Relaxed crystal structures

CdTe (P3121), relaxed in HSE06+D3:
{"group": "P3_121", "cell": {"a": 4.47, "c": 10.284}, "sites": [["Cd", "3a", 0.4886, 0, "1/3"], ["Te", "3b", 0.4939, 0, "5/6"]]}

Cd3BeSe4 (P-43m), relaxed in HSE06+D3:
{"group": "P-43m", "cell": {"a": 5.796}, "sites": [["Cd", "3c", 0, 0.5, 0.5], ["Be", "1a", 0, 0, 0], ["Se", "4e", 0.2231, 0.2231, 0.2231]]}

CdAsP (I212121), relaxed in HSE06+D3:
{"group": "I2_12_12_1", "cell": {"a": 4.542, "b": 7.353, "c": 8.063}, "sites": [["Cd", "4a", 0.1313, 0, 0.25], ["As", "4b", 0.25, 0.55, 0], ["P", "4c", 0, 0.25, 0.6709]]}

CdAsP (Pna21), relaxed in HSE06+D3:
{"group": "Pna2_1", "cell": {"a": 10.079, "b": 5.483, "c": 5.308}, "sites": [["Cd", "4a", 0.1445, 0.0953, 0.2606], ["As", "4a", 0.126, 0.4359, 0.6078], ["P", "4a", 0.9945, 0.2668, 0.9173]]}

CdAsP (Pna21), relaxed in r2SCAN:
{"group": "Pna2_1", "cell": {"a": 10.207, "b": 5.559, "c": 5.401}, "sites": [["Cd", "4a", 0.1424, 0.0957, 0.2606], ["As", "4a", 0.1262, 0.4364, 0.6088], ["P", "4a", 0.9942, 0.269, 0.9178]]}

Cd5OS4 (I-4m2), relaxed in HSE06+D3:
{"group": "I-4m2", "cell": {"a": 4.05, "c": 27.327}, "sites": [["Cd", "2a", 0, 0, 0], ["Cd", "4e", 0, 0, 0.216], ["Cd", "4e", 0, 0, 0.3915], ["O", "2c", 0, 0.5, 0.25], ["S", "4f", 0, 0.5, 0.0542], ["S", "4f", 0, 0.5, 0.6624]]}

Cd5OS4 (I-4), relaxed in HSE06+D3:
{"group": "I-4", "cell": {"a": 8.914, "c": 5.646}, "sites": [["Cd", "8g", 0.0884, 0.1836, 0.2187], ["Cd", "2d", 0, 0.5, 0.75], ["O", "2a", 0, 0, 0], ["S", "8g", 0.208, 0.3976, 0]]}

AgCd2InS4 (Cm), relaxed in HSE06+D3:
{"group": "Cm", "cell": {"a": 14.961, "b": 4.076, "c": 7.105, "beta": 117.01}, "sites": [["Ag", "2a", 0, 0, 0], ["Cd", "2a", 0.2412, 0, 0.5696], ["Cd", "2a", 0.751, 0, 0.0932], ["In", "2a", 0.4922, 0, 0.5225], ["S", "2a", 0.1872, 0, 0.1866], ["S", "2a", 0.4277, 0, 0.7764], ["S", "2a", 0.6783, 0, 0.6905], ["S", "2a", 0.9431, 0, 0.2929]]}

AgCd2InS4 (Pmn21), relaxed in HSE06+D3:
{"group": "Pmn2_1", "cell": {"a": 8.216, "b": 7.035, "c": 6.684}, "sites": [["Cd", "4b", 0.2513, 0.3314, 0], ["Ag", "2a", 0, 0.8377, 0.0006], ["In", "2a", 0, 0.1715, 0.4985], ["S", "2a", 0, 0.8427, 0.3791], ["S", "2a", 0, 0.1749, 0.8649], ["S", "4b", 0.2456, 0.3305, 0.3768]]}

Cd3BeSe4 (I-42m), relaxed in HSE06+D3:
{"group": "I-42m", "cell": {"a": 5.813, "c": 11.497}, "sites": [["Be", "2a", 0, 0, 0], ["Cd", "2b", 0, 0, 0.5], ["Cd", "4d", 0, 0.5, 0.25], ["Se", "8i", 0.2201, 0.2201, 0.112]]}
